Relaxed structures from a DFT study of an adatom of Se on free-standing monolayer PdSe2 (pentagonal)

They can include metastable forms and reference structures, such as a clean host or a free molecule. Learned potentials proposed many of the starting structures, and made any amorphous part.

A slab (Pd24Se49, charge +2), relaxed in r2SCAN+rVV10:
73
Lattice="16.9274 11.692 0 -16.9274 11.692 0 0 0 18" pbc="T T F"
Se -8.498 10.149 7.118
Se -6.896 13.103 7.062
Se -2.829 16.002 7.091
Se -2.813 10.119 7.242
Se -14.149 10.192 7.241
Se -1.196 13.069 7.168
Se 2.863 15.985 7.243
Se -8.511 16.054 7.193
Se 4.445 18.915 7.219
Se -1.236 18.959 7.198
Se -6.858 7.214 7.344
Se -12.56 13.115 7.258
Se 4.378 7.241 7.45
Se 10.058 7.292 7.351
Se 2.82 10.149 7.43
Se 4.48 13.066 7.41
Se 2.729 4.345 7.514
Se 14.015 10.188 7.465
Se -1.274 7.173 7.588
Se 8.508 10.235 7.629
Se 8.562 15.931 7.656
Se -1.367 1.407 7.926
Pd -11.918 9.478 7.947
Pd -6.289 9.504 7.943
Pd -9.097 12.392 7.865
Pd -3.437 12.387 7.874
Pd -6.281 15.312 7.87
Pd -0.621 15.311 7.906
Pd 2.216 18.22 7.945
Pd -3.431 18.195 7.971
Pd 4.998 3.625 8.076
Se -2.993 4.256 8.12
Pd -9.082 6.538 8.101
Pd 7.843 6.555 8.082
Pd -0.632 9.46 8.146
Pd -14.734 12.384 8.127
Pd 2.218 12.396 8.086
Se 10.242 13.149 8.138
Pd 5.042 15.318 8.14
Pd -0.638 21.138 8.069
Pd 5.032 9.466 8.213
Pd 2.176 6.565 8.292
Pd 10.689 9.427 8.338
Pd -3.501 6.618 8.417
Pd 7.9 12.419 8.478
Pd -0.681 3.613 8.633
Se -5.689 11.751 8.602
Se -4.047 14.616 8.599
Se -9.694 8.808 8.689
Se -11.291 11.704 8.703
Se -9.673 14.602 8.679
Se 1.581 14.644 8.731
Se -5.643 17.481 8.719
Se -0.017 17.537 8.669
Se 1.608 20.432 8.725
Se -0.037 11.734 8.765
Se 5.604 17.587 8.83
Se 5.644 5.827 8.89
Se -4.088 8.922 8.859
Pd 10.653 15.458 8.863
Se -3.986 20.35 8.93
Se 1.619 2.887 9.024
Se 7.235 8.735 8.972
Se 1.58 8.822 8.972
Se 5.62 11.696 8.997
Pd 13.587 12.057 9.005
Se 0.076 23.27 9.022
Se 7.186 14.661 9.131
Se -0.016 5.897 9.159
Se -5.805 6.144 9.175
Se 11.248 11.471 9.509
Se -4.19 3.742 10.178
Se 13.573 13.449 10.938

A slab (Pd24Se49, charge +2), relaxed in r2SCAN+rVV10:
73
Lattice="16.9274 11.692 0 -16.9274 11.692 0 0 0 18" pbc="T T F"
Se -1.289 1.51 7.445
Se -1.251 18.84 7.634
Se -2.895 4.355 7.727
Se 13.965 10.138 7.689
Se -1.247 7.267 7.766
Se -2.859 10.171 7.802
Se -1.239 13.072 7.791
Se -2.886 15.966 7.792
Se 2.841 16.002 7.823
Se 4.446 18.934 7.834
Se 2.835 4.327 7.921
Se -6.887 7.252 7.875
Se 2.827 10.149 7.9
Se -14.093 10.222 7.856
Se -8.497 10.182 7.906
Se -6.894 13.1 7.934
Se 4.447 13.074 7.884
Se 8.473 15.989 7.948
Se 4.423 7.239 7.976
Se 10.053 7.266 8.03
Se -12.513 13.091 8.02
Se 10.14 13.07 8.036
Se -8.501 16.017 7.997
Se 8.478 10.152 8.056
Pd -0.689 21.1 8.282
Pd -0.649 3.642 8.413
Pd -0.637 15.307 8.52
Pd 2.199 18.238 8.513
Pd 2.178 6.549 8.649
Pd -3.456 6.573 8.561
Pd -6.27 9.478 8.634
Pd -0.637 9.48 8.568
Pd -3.449 12.39 8.596
Pd 2.208 12.39 8.602
Pd 13.546 12.416 8.623
Pd 5.038 15.315 8.635
Pd -3.432 18.215 8.552
Pd -9.09 6.545 8.65
Pd -11.915 9.466 8.662
Pd 5.03 9.473 8.726
Pd -14.752 12.43 8.719
Pd -9.1 12.398 8.722
Pd -6.269 15.319 8.704
Pd 10.698 15.337 8.715
Pd 5.011 3.627 8.776
Pd 7.839 6.554 8.773
Pd 10.71 9.484 8.787
Pd 7.885 12.392 8.763
Se 16.807 11.664 8.894
Se -0.035 17.55 9.233
Se 1.495 20.459 9.194
Se -0.081 5.849 9.291
Se -0.028 11.71 9.33
Se 1.576 14.628 9.304
Se -3.952 20.459 9.346
Se -3.969 3.03 9.396
Se 1.514 2.985 9.382
Se -5.658 5.901 9.402
Se -9.696 8.77 9.414
Se -4.033 8.795 9.358
Se 1.557 8.78 9.384
Se -5.651 11.697 9.411
Se 5.632 11.714 9.441
Se -4.028 14.614 9.39
Se -5.6 17.536 9.45
Se 5.608 17.553 9.397
Se 5.615 5.861 9.518
Se -11.302 11.67 9.507
Se -9.691 14.621 9.52
Se 7.242 14.633 9.469
Se 7.227 8.778 9.551
Se 11.338 11.71 9.581
Se 15.192 12.125 10.555

A slab (Pd24Se49, charge +2), relaxed in r2SCAN+rVV10:
73
Lattice="16.9274 11.692 0 -16.9274 11.692 0 0 0 18" pbc="T T F"
Se -6.845 7.255 7.248
Se 8.416 10.143 7.212
Se 10.052 13.092 7.165
Se 8.439 16.02 7.217
Se -2.79 4.318 7.342
Se 10.072 7.209 7.309
Se 4.387 7.212 7.415
Se -1.191 7.261 7.425
Se 14.143 10.147 7.369
Se -8.477 10.187 7.36
Se -2.803 10.204 7.45
Se 2.772 10.158 7.418
Se -6.856 13.089 7.412
Se 4.374 13.099 7.374
Se -8.488 15.981 7.4
Se -1.145 1.376 7.56
Se 2.768 4.264 7.554
Se -1.189 13.138 7.62
Se 2.739 16.022 7.558
Se 4.392 18.919 7.561
Se -12.629 13.023 7.697
Se -2.753 16.049 7.694
Pd -9.049 6.537 8.044
Pd 10.634 9.471 7.999
Se -14.251 10.055 8.017
Pd 7.844 12.383 7.961
Pd 10.656 15.314 7.963
Se -1.115 18.995 7.993
Pd -3.432 6.545 8.082
Pd 7.846 6.535 8.088
Pd -6.255 9.469 8.085
Pd 5.012 9.459 8.103
Pd 13.486 12.389 8.069
Pd 5.021 15.311 8.14
Pd 2.189 6.532 8.239
Pd -0.606 9.479 8.231
Pd -9.077 12.392 8.182
Pd 2.207 12.38 8.248
Pd -6.264 15.32 8.185
Pd -0.628 3.641 8.251
Pd 4.999 3.592 8.287
Pd -11.88 9.447 8.307
Pd -3.432 12.407 8.261
Pd -3.419 18.263 8.375
Pd -0.571 15.327 8.498
Pd -14.798 12.345 8.614
Pd 2.293 18.184 8.611
Se 11.222 11.72 8.713
Se 7.275 14.608 8.744
Se -4.076 2.922 8.778
Se -5.672 5.841 8.765
Se 7.258 8.786 8.79
Se 5.656 11.695 8.805
Pd -0.857 21.274 8.792
Se 5.648 5.852 8.908
Se -9.62 8.749 8.867
Se -4.054 8.756 8.868
Se -5.673 11.678 8.925
Se 5.722 17.505 8.932
Se -5.7 17.573 8.917
Se -4.106 20.539 8.868
Se -0.048 5.881 8.991
Se 1.618 8.774 8.975
Se -9.672 14.617 8.955
Se -4.088 14.612 9.042
Se 1.55 2.969 9.143
Se -11.238 11.664 9.063
Se 0.008 11.677 9.063
Se 1.675 14.585 9.129
Se -0.178 0.137 9.379
Se 0.068 17.493 9.42
Se 2.409 20.247 9.908
Se 0.39 20.876 10.835

A slab (Pd24Se49), relaxed in r2SCAN+rVV10:
73
Lattice="16.9274 11.692 0 -16.9274 11.692 0 0 0 18" pbc="T T F"
Se 8.422 10.138 7.208
Se 10.052 13.091 7.173
Se 8.447 16.019 7.205
Se 10.067 7.205 7.329
Se -6.844 7.263 7.272
Se 4.369 13.089 7.336
Se -2.789 4.324 7.365
Se 4.381 7.204 7.413
Se -1.196 7.258 7.444
Se -8.471 10.189 7.369
Se 2.773 10.153 7.404
Se 14.148 10.152 7.377
Se -6.865 13.095 7.445
Se -8.484 15.977 7.424
Se -2.805 10.204 7.465
Se 2.735 16.017 7.501
Se 4.388 18.922 7.514
Se -1.148 1.383 7.556
Se 2.771 4.264 7.571
Se -1.201 13.141 7.607
Se -12.639 13.022 7.707
Se -2.753 16.057 7.685
Pd -9.052 6.537 8.036
Pd 10.633 9.468 8.006
Se -14.249 10.06 7.996
Pd 7.842 12.382 7.952
Pd 10.656 15.314 7.971
Se -1.122 19.009 7.956
Pd -3.433 6.548 8.115
Pd 7.844 6.533 8.106
Pd -6.255 9.473 8.11
Pd 5.011 9.456 8.092
Pd 13.487 12.393 8.077
Pd 5.015 15.308 8.093
Pd 2.188 6.531 8.249
Pd -0.609 9.481 8.239
Pd -9.083 12.391 8.206
Pd 2.205 12.38 8.22
Pd -6.264 15.321 8.213
Pd -0.631 3.643 8.273
Pd 4.998 3.59 8.299
Pd -11.882 9.447 8.286
Pd -3.433 12.411 8.274
Pd -3.416 18.267 8.379
Pd -0.572 15.332 8.479
Pd 2.287 18.179 8.548
Pd -14.807 12.343 8.619
Se 11.231 11.713 8.718
Se 7.262 14.607 8.728
Se -4.085 2.924 8.802
Se -5.671 5.836 8.784
Se 7.249 8.789 8.794
Se 5.655 11.695 8.788
Pd -0.878 21.277 8.818
Se 5.645 5.852 8.923
Se -9.629 8.745 8.873
Se -4.059 8.762 8.9
Se 12.815 8.855 8.89
Se -5.666 11.681 8.949
Se 5.712 17.5 8.888
Se -5.688 17.574 8.938
Se -0.042 5.884 9.019
Se 1.613 8.776 8.973
Se -9.681 14.616 8.985
Se -11.246 11.653 9.072
Se 0.015 11.685 9.055
Se -4.083 14.622 9.06
Se 1.674 14.589 9.087
Se 1.543 2.963 9.157
Se -0.188 0.145 9.389
Se 0.072 17.507 9.394
Se 2.408 20.217 9.862
Se 0.404 20.85 10.827

A slab (Pd24Se49), relaxed in r2SCAN+rVV10:
73
Lattice="16.9274 11.692 0 -16.9274 11.692 0 0 0 18" pbc="T T F"
Se -6.876 7.262 7.345
Se 4.427 13.071 7.348
Se 8.439 15.997 7.347
Se 2.82 10.131 7.365
Se -8.503 10.189 7.422
Se -2.84 10.183 7.377
Se -1.241 13.127 7.401
Se 2.797 16.005 7.391
Se -1.226 7.229 7.467
Se 4.41 7.186 7.515
Se 8.486 10.132 7.513
Se -6.887 13.115 7.47
Se 10.084 13.063 7.52
Se 4.402 18.949 7.511
Se -2.822 4.295 7.602
Se 10.092 7.243 7.617
Se -8.485 16.015 7.562
Se -2.824 16.099 7.609
Se 2.759 4.25 7.736
Se -12.631 13.061 7.732
Se -14.187 10.144 7.922
Se -1.188 19.046 7.916
Pd -9.079 6.537 8.123
Pd -6.274 9.487 8.134
Pd -0.63 9.484 8.146
Pd 2.211 12.372 8.1
Pd 5.02 15.301 8.125
Pd -3.459 6.558 8.205
Pd 5.02 9.449 8.189
Se 14.259 10.196 8.154
Pd -3.442 12.406 8.172
Pd 7.839 12.379 8.184
Pd 10.624 15.34 8.209
Se -1.22 1.366 8.305
Pd 2.194 6.547 8.317
Pd 7.85 6.547 8.32
Pd -9.09 12.397 8.261
Pd -6.261 15.317 8.295
Pd -0.611 15.313 8.263
Pd 2.24 18.168 8.349
Pd 5.005 3.6 8.412
Pd -11.899 9.45 8.362
Pd 10.667 9.47 8.411
Pd -0.655 3.691 8.51
Pd -3.425 18.269 8.534
Pd 13.399 12.429 8.641
Se -5.703 5.899 8.911
Se -4.06 8.802 8.897
Se 1.59 8.816 8.93
Se -5.654 11.695 8.937
Se -0.008 11.709 8.876
Se 5.61 11.696 8.901
Pd -14.691 12.34 8.858
Se 1.631 14.579 8.908
Se 7.232 14.62 8.885
Se 5.66 17.508 8.93
Se -9.643 8.75 8.951
Se 7.217 8.787 9.026
Se -4.043 14.604 9.022
Pd -0.481 21.092 9.04
Se -4.154 3.021 9.136
Se 5.633 5.852 9.074
Se -0.036 5.952 9.098
Se -11.26 11.674 9.12
Se -9.676 14.608 9.084
Se -5.671 17.519 9.144
Se 11.149 11.723 9.193
Se 0.056 17.45 9.186
Se 1.568 2.981 9.385
Se 1.777 20.263 9.45
Se -4.124 20.448 9.385
Se 0.625 22.903 10.369
Se -1.021 1.145 10.655

A slab (Pd24Se49), relaxed in r2SCAN+rVV10:
73
Lattice="16.9274 11.692 0 -16.9274 11.692 0 0 0 18" pbc="T T F"
Se -2.779 4.355 7.184
Se -1.206 7.265 7.293
Se -2.832 10.179 7.343
Se 10.055 13.079 7.349
Se -1.201 1.374 7.355
Se 2.815 4.316 7.403
Se -6.88 7.245 7.375
Se 4.424 7.241 7.409
Se 10.057 7.233 7.414
Se 14.093 10.139 7.398
Se -14.118 10.17 7.431
Se -8.484 10.169 7.415
Se 2.814 10.167 7.386
Se 8.444 10.152 7.389
Se -12.509 13.088 7.433
Se -6.873 13.087 7.416
Se -1.222 13.096 7.382
Se 4.416 13.092 7.389
Se -8.482 16.007 7.428
Se -2.838 16.011 7.408
Se 2.804 16.018 7.406
Se 8.421 16.023 7.375
Se -1.223 18.928 7.417
Se 4.415 18.939 7.419
Pd -3.425 6.544 8.021
Pd -0.617 3.631 8.071
Pd 2.197 6.551 8.138
Pd -6.257 9.468 8.133
Pd -0.619 9.479 8.106
Pd -3.437 12.395 8.139
Pd 2.202 12.394 8.147
Pd 7.844 12.389 8.132
Pd 13.514 12.368 8.145
Pd 10.64 15.329 8.1
Pd 5.023 3.626 8.188
Pd 7.842 6.546 8.18
Pd -9.088 6.551 8.166
Pd -11.903 9.472 8.187
Pd 5.025 9.474 8.16
Pd 10.661 9.468 8.157
Pd -14.729 12.4 8.182
Pd -9.085 12.395 8.189
Pd -6.262 15.313 8.178
Pd -0.62 15.318 8.162
Pd 5.018 15.318 8.158
Pd -3.443 18.237 8.173
Pd 2.199 18.243 8.178
Pd -0.62 21.16 8.173
Se -4.073 2.929 8.724
Se -0.038 5.861 8.836
Se -4.031 8.755 8.84
Se -0.023 0.016 8.923
Se 1.573 2.944 8.913
Se -5.62 5.854 8.87
Se 5.625 5.858 8.942
Se -9.684 8.777 8.939
Se 1.585 8.778 8.89
Se 7.238 8.781 8.927
Se -5.643 11.688 8.911
Se -0.017 11.699 8.897
Se 5.633 11.706 8.907
Se 11.271 11.703 8.889
Se -4.044 14.615 8.924
Se 1.595 14.619 8.917
Se 7.236 14.619 8.899
Se -5.656 17.542 8.936
Se -0.014 17.542 8.938
Se 5.626 17.545 8.932
Se -4.053 20.465 8.93
Se 1.592 20.471 8.943
Se -11.298 11.699 8.953
Se -9.69 14.623 8.954
Se -3.603 3.54 10.816

A slab (Pd24Se49, charge +1, net moment 1 μB), relaxed in r2SCAN+rVV10:
73
Lattice="16.9274 11.692 0 -16.9274 11.692 0 0 0 18" pbc="T T F"
Se -1.286 1.501 7.398
Se 13.979 10.128 7.642
Se -1.253 18.847 7.62
Se -2.889 4.352 7.68
Se -1.238 7.267 7.738
Se -6.889 7.253 7.841
Se -14.083 10.213 7.824
Se -2.849 10.172 7.781
Se -1.234 13.068 7.777
Se -2.877 15.97 7.77
Se 2.835 15.997 7.803
Se 4.449 18.933 7.826
Se 2.846 4.327 7.911
Se -8.496 10.185 7.899
Se 2.837 10.152 7.892
Se -6.895 13.102 7.923
Se 4.443 13.074 7.882
Se 8.459 16 7.903
Se 4.431 7.242 7.978
Se 10.045 7.26 7.99
Se 8.465 10.155 8.019
Se -12.499 13.097 8.001
Se 10.093 13.072 7.953
Se -8.497 16.024 7.991
Pd -0.684 21.102 8.272
Pd -0.649 3.635 8.379
Pd -3.45 6.568 8.514
Pd -0.63 9.476 8.547
Pd -0.635 15.305 8.503
Pd -3.435 18.219 8.522
Pd 2.203 18.236 8.5
Pd -9.087 6.548 8.635
Pd 2.181 6.548 8.634
Pd -11.909 9.466 8.645
Pd -6.269 9.477 8.611
Pd -3.445 12.39 8.576
Pd 2.206 12.39 8.598
Pd 13.564 12.403 8.562
Pd 5.031 15.315 8.627
Pd 10.689 15.328 8.636
Pd 5.033 9.476 8.725
Pd 10.703 9.483 8.731
Pd -14.743 12.425 8.663
Pd -9.097 12.4 8.715
Pd 7.868 12.395 8.727
Pd -6.263 15.322 8.684
Pd 5.021 3.629 8.768
Pd 7.841 6.557 8.773
Se 16.819 11.67 8.853
Se -0.032 17.548 9.21
Se 1.502 20.461 9.174
Se -3.984 2.993 9.309
Se 1.509 2.968 9.342
Se -0.079 5.84 9.258
Se -5.645 5.883 9.347
Se -4.034 8.784 9.319
Se -0.026 11.704 9.32
Se 1.573 14.629 9.301
Se -3.961 20.464 9.311
Se -9.695 8.77 9.405
Se 1.56 8.777 9.372
Se -5.643 11.695 9.389
Se -4.023 14.616 9.364
Se 7.239 14.637 9.437
Se -5.602 17.544 9.428
Se 5.616 17.55 9.382
Se 5.62 5.861 9.522
Se 7.235 8.787 9.54
Se -11.298 11.67 9.49
Se 5.63 11.72 9.45
Se 11.351 11.718 9.469
Se -9.683 14.624 9.519
Se 15.349 12.153 10.602

A slab (Pd24Se49, charge +1, net moment 1 μB), relaxed in r2SCAN+rVV10:
73
Lattice="16.9274 11.692 0 -16.9274 11.692 0 0 0 18" pbc="T T F"
Se -8.503 10.154 7.13
Se -6.904 13.106 7.06
Se -2.82 16.008 7.095
Se -2.804 10.119 7.217
Se -1.193 13.069 7.154
Se -8.513 16.059 7.218
Se -1.234 18.961 7.23
Se -6.867 7.211 7.332
Se -14.149 10.188 7.3
Se -12.565 13.113 7.308
Se 2.865 15.986 7.277
Se 4.44 18.92 7.271
Se 10.054 7.295 7.377
Se 2.83 10.148 7.432
Se 4.481 13.074 7.441
Se 2.733 4.335 7.538
Se 4.382 7.241 7.472
Se 14.012 10.18 7.499
Se -1.266 7.167 7.572
Se 8.514 10.237 7.672
Se 8.56 15.929 7.68
Pd -6.289 9.503 7.93
Pd -9.095 12.395 7.888
Pd -3.433 12.385 7.854
Pd -6.28 15.311 7.875
Pd -0.618 15.308 7.91
Se -1.365 1.399 7.954
Pd -11.916 9.479 7.995
Pd -3.431 18.193 7.99
Pd 2.213 18.218 7.989
Pd 5.001 3.624 8.112
Se -2.98 4.251 8.111
Pd -9.082 6.538 8.119
Pd 7.844 6.556 8.117
Pd -0.628 9.457 8.125
Pd 2.219 12.394 8.096
Pd -0.641 21.138 8.115
Pd 5.033 9.465 8.236
Pd -14.734 12.383 8.18
Se 10.247 13.138 8.179
Pd 5.041 15.322 8.182
Pd 2.178 6.564 8.303
Pd -3.495 6.615 8.396
Pd 10.689 9.422 8.387
Pd 7.903 12.418 8.52
Pd -0.673 3.614 8.639
Se -5.68 11.749 8.59
Se -4.045 14.609 8.587
Se -9.685 8.809 8.714
Se -11.28 11.704 8.744
Se -9.669 14.604 8.711
Se -5.64 17.476 8.741
Se -0.02 17.527 8.7
Se -4.085 8.917 8.827
Se -0.039 11.728 8.756
Se 1.575 14.637 8.76
Se 1.599 20.425 8.779
Se 5.647 5.827 8.916
Pd 10.656 15.463 8.872
Se 5.612 17.588 8.872
Se 7.23 8.736 9.01
Se 1.576 8.823 8.973
Se 5.622 11.695 9.02
Pd 13.571 12.067 9.005
Se -3.987 20.337 8.965
Se 1.621 2.893 9.072
Se 0.074 23.272 9.071
Se -0.016 5.898 9.161
Se -5.797 6.15 9.166
Se 7.187 14.662 9.161
Se 11.259 11.463 9.565
Se -4.185 3.758 10.169
Se 13.576 13.468 10.94

A slab (Pd24Se49, charge +1, net moment 1 μB), relaxed in r2SCAN+rVV10:
73
Lattice="16.9274 11.692 0 -16.9274 11.692 0 0 0 18" pbc="T T F"
Se 8.419 10.144 7.227
Se 10.053 13.091 7.182
Se 8.445 16.019 7.223
Se 10.069 7.21 7.319
Se -6.844 7.256 7.256
Se -2.79 4.319 7.357
Se 4.385 7.212 7.416
Se -1.194 7.257 7.425
Se -8.473 10.191 7.354
Se -2.803 10.202 7.438
Se 2.775 10.153 7.403
Se 14.137 10.15 7.368
Se -6.863 13.094 7.412
Se 4.376 13.095 7.357
Se -8.487 15.985 7.408
Se 2.741 16.019 7.518
Se 4.395 18.92 7.529
Se -1.15 1.378 7.559
Se 2.771 4.265 7.554
Se -1.194 13.139 7.592
Se -12.634 13.025 7.695
Se -2.754 16.052 7.668
Pd -9.049 6.538 8.042
Pd 10.634 9.471 8.014
Se -14.25 10.06 7.996
Pd 7.843 12.384 7.971
Pd 10.657 15.315 7.978
Se -1.12 19.003 7.959
Pd -3.434 6.547 8.092
Pd 7.845 6.536 8.101
Pd -6.254 9.472 8.086
Pd 5.012 9.459 8.103
Pd 13.484 12.39 8.077
Pd 5.02 15.311 8.118
Pd 2.189 6.532 8.24
Pd -0.607 9.479 8.219
Pd -9.08 12.393 8.185
Pd -3.432 12.409 8.245
Pd 2.207 12.38 8.224
Pd -6.264 15.322 8.188
Pd -0.627 3.641 8.256
Pd 4.998 3.592 8.288
Pd -11.881 9.448 8.287
Pd -3.418 18.263 8.361
Pd -0.572 15.329 8.467
Pd -14.802 12.345 8.61
Pd 2.292 18.181 8.568
Se 11.226 11.718 8.733
Se 7.267 14.609 8.747
Se -4.078 2.922 8.794
Se -5.671 5.844 8.779
Se 7.251 8.787 8.803
Se 5.654 11.697 8.804
Pd -0.867 21.274 8.789
Se 5.647 5.852 8.915
Se -9.624 8.751 8.861
Se -4.055 8.762 8.869
Se -5.668 11.683 8.92
Se 5.717 17.506 8.91
Se -5.693 17.572 8.925
Se -4.106 20.537 8.874
Se -0.045 5.882 8.996
Se 1.613 8.777 8.969
Se 0.011 11.679 9.039
Se -9.676 14.617 8.963
Se -4.083 14.614 9.03
Se 1.55 2.968 9.145
Se -11.241 11.66 9.058
Se 1.672 14.588 9.095
Se -0.181 0.136 9.377
Se 0.069 17.498 9.384
Se 2.41 20.233 9.872
Se 0.399 20.865 10.818

A slab (Pd24Se49, charge +1, net moment 1 μB), relaxed in HSE06:
73
Lattice="17.0428 11.6918 0 -17.0428 11.6918 0 0 0 17" pbc="T T F"
Se -8.546 10.159 6.639
Se -6.956 13.104 6.584
Se -2.828 16.006 6.619
Se -2.81 10.123 6.737
Se -1.213 13.064 6.672
Se -8.562 16.054 6.734
Se -1.243 18.949 6.738
Se -6.927 7.216 6.838
Se -14.234 10.186 6.805
Se -12.657 13.108 6.819
Se 2.892 15.977 6.778
Se 4.461 18.917 6.769
Se 10.113 7.29 6.892
Se 2.857 10.141 6.944
Se 4.497 13.074 6.949
Se 2.764 4.333 7.041
Se 4.398 7.244 6.987
Se 14.136 10.183 7.011
Se -1.289 7.168 7.077
Se 8.566 10.221 7.178
Se 8.624 15.936 7.198
Pd -6.33 9.506 7.423
Pd -9.155 12.398 7.383
Pd -3.457 12.387 7.358
Pd -6.323 15.315 7.375
Pd -0.62 15.307 7.405
Se -1.344 1.373 7.5
Pd -11.997 9.479 7.476
Pd -3.45 18.198 7.479
Pd 2.233 18.214 7.47
Pd 5.034 3.624 7.598
Se -2.981 4.247 7.617
Pd -9.146 6.544 7.603
Pd 7.897 6.556 7.613
Pd -0.629 9.458 7.618
Pd 2.234 12.393 7.586
Se 10.288 13.151 7.647
Pd -0.635 21.131 7.607
Pd 5.066 9.467 7.731
Pd -14.828 12.383 7.677
Pd 5.075 15.324 7.666
Pd 2.19 6.565 7.79
Pd -3.522 6.614 7.885
Pd 10.758 9.428 7.859
Pd 7.953 12.417 7.996
Pd -0.67 3.607 8.137
Se -5.707 11.753 8.076
Se -4.085 14.615 8.065
Se -9.763 8.816 8.172
Se -11.346 11.704 8.208
Se -0.025 11.729 8.231
Se -9.75 14.61 8.186
Se 1.581 14.639 8.23
Se -5.663 17.487 8.215
Se -0.001 17.527 8.171
Se 1.609 20.423 8.246
Se -4.119 8.916 8.295
Se 5.659 17.594 8.331
Se 5.692 5.831 8.381
Se 1.58 8.826 8.45
Pd 10.719 15.479 8.366
Se -4.033 20.35 8.421
Se 1.63 2.904 8.545
Se 7.267 8.74 8.491
Se 5.671 11.701 8.486
Pd 13.672 12.068 8.505
Se -0.011 5.901 8.623
Se -5.834 6.163 8.642
Se 7.226 14.662 8.624
Se 0.107 23.251 8.565
Se 11.312 11.49 9.013
Se -4.205 3.793 9.619
Se 13.532 13.454 10.416

A slab (Pd24Se49), relaxed in HSE06:
73
Lattice="17.0428 11.6918 0 -17.0428 11.6918 0 0 0 17" pbc="T T F"
Se 8.488 10.138 6.715
Se 10.11 13.092 6.686
Se 8.514 16.019 6.722
Se 10.123 7.204 6.841
Se -6.901 7.262 6.789
Se 4.391 13.091 6.845
Se -2.8 4.323 6.883
Se 4.401 7.204 6.923
Se -8.518 10.189 6.89
Se 2.802 10.155 6.909
Se 14.246 10.153 6.899
Se -8.534 15.977 6.937
Se -1.216 7.256 6.955
Se -2.818 10.204 6.971
Se -6.923 13.094 6.957
Se 2.769 16.022 7.014
Se -1.172 1.383 7.084
Se 2.801 4.262 7.09
Se -1.223 13.145 7.11
Se 4.419 18.919 7.057
Se -12.73 13.024 7.233
Se -2.774 16.056 7.201
Pd 7.895 12.385 7.438
Pd -9.11 6.54 7.536
Pd 10.703 9.471 7.494
Se -14.311 10.061 7.53
Pd 10.728 15.317 7.464
Se -1.157 19.012 7.478
Pd 7.894 6.537 7.595
Pd -3.456 6.551 7.606
Pd -6.295 9.477 7.602
Pd 5.043 9.46 7.575
Pd 13.573 12.397 7.571
Pd 5.052 15.31 7.586
Pd 2.202 6.534 7.738
Pd -0.615 9.484 7.722
Pd -9.143 12.396 7.703
Pd 2.219 12.385 7.702
Pd -6.309 15.323 7.705
Pd -0.636 3.645 7.77
Pd 5.033 3.595 7.796
Pd -11.951 9.45 7.795
Pd -3.458 12.415 7.761
Pd -3.449 18.269 7.876
Pd -0.583 15.337 7.966
Pd -14.903 12.349 8.13
Pd 2.308 18.18 8.055
Se 5.701 11.7 8.25
Se 11.315 11.717 8.187
Se 7.301 14.611 8.198
Se -4.124 2.932 8.275
Se -5.697 5.842 8.255
Se 7.286 8.795 8.258
Pd -0.89 21.286 8.335
Se 5.691 5.86 8.392
Se -9.696 8.751 8.357
Se -4.093 8.77 8.365
Se 1.611 8.784 8.432
Se 12.888 8.859 8.362
Se -5.693 11.688 8.416
Se 5.768 17.497 8.374
Se -5.724 17.578 8.41
Se -0.03 5.891 8.488
Se 0.022 11.693 8.511
Se -9.755 14.624 8.46
Se -4.12 14.626 8.531
Se 1.666 14.597 8.548
Se 1.545 2.967 8.633
Se -11.311 11.663 8.553
Se -0.179 0.152 8.877
Se 0.072 17.516 8.865
Se 2.419 20.226 9.354
Se 0.427 20.862 10.314

A slab (Pd24Se49), relaxed in HSE06:
73
Lattice="17.0428 11.6918 0 -17.0428 11.6918 0 0 0 17" pbc="T T F"
Se -6.931 7.259 6.838
Se 2.846 10.134 6.845
Se 4.446 13.072 6.829
Se 8.509 15.998 6.839
Se -8.552 10.189 6.903
Se -2.851 10.182 6.854
Se -6.947 13.117 6.942
Se -1.258 13.124 6.872
Se 2.826 16.007 6.87
Se -1.246 7.229 6.954
Se 4.429 7.189 6.996
Se 8.549 10.134 7.002
Se 10.14 13.065 7.018
Se -8.537 16.017 7.041
Se 4.425 18.949 7.006
Se -2.836 4.295 7.108
Se 10.143 7.246 7.093
Se -2.837 16.095 7.069
Se 2.783 4.249 7.226
Se -12.724 13.062 7.218
Se -14.264 10.145 7.415
Se -1.209 19.05 7.374
Pd -9.14 6.54 7.59
Pd -6.318 9.491 7.592
Pd -0.636 9.488 7.603
Pd 5.051 9.453 7.648
Se 14.35 10.202 7.644
Pd -3.466 12.41 7.62
Pd 2.223 12.377 7.557
Pd 5.053 15.304 7.585
Pd -3.483 6.563 7.677
Pd -9.152 12.402 7.718
Pd 7.89 12.384 7.65
Pd -6.306 15.322 7.743
Pd -0.619 15.318 7.706
Pd 10.697 15.344 7.687
Pd 2.208 6.552 7.778
Pd 7.899 6.552 7.779
Pd -11.977 9.454 7.832
Pd 2.252 18.173 7.806
Se -1.254 1.381 7.851
Pd 5.037 3.604 7.873
Pd 10.735 9.473 7.875
Pd -0.661 3.699 8.001
Pd -3.452 18.272 7.972
Pd 13.485 12.436 8.124
Se -4.099 8.814 8.334
Se -0.001 11.717 8.309
Se 5.655 11.702 8.339
Pd -14.786 12.341 8.334
Se 1.624 14.589 8.338
Se 7.267 14.627 8.326
Se -5.73 5.906 8.365
Se -9.717 8.758 8.391
Se 1.589 8.823 8.365
Se -5.684 11.705 8.364
Se -4.081 14.613 8.442
Se 5.71 17.512 8.375
Se 5.677 5.86 8.512
Se -0.024 5.964 8.543
Se 7.253 8.792 8.467
Se -9.752 14.616 8.52
Pd -0.49 21.093 8.492
Se -4.191 3.029 8.598
Se -11.328 11.684 8.56
Se 11.231 11.725 8.645
Se -5.699 17.527 8.568
Se 0.055 17.461 8.602
Se 1.571 2.987 8.842
Se -4.16 20.447 8.818
Se 1.765 20.27 8.888
Se 0.635 22.893 9.808
Se -0.98 1.137 10.171
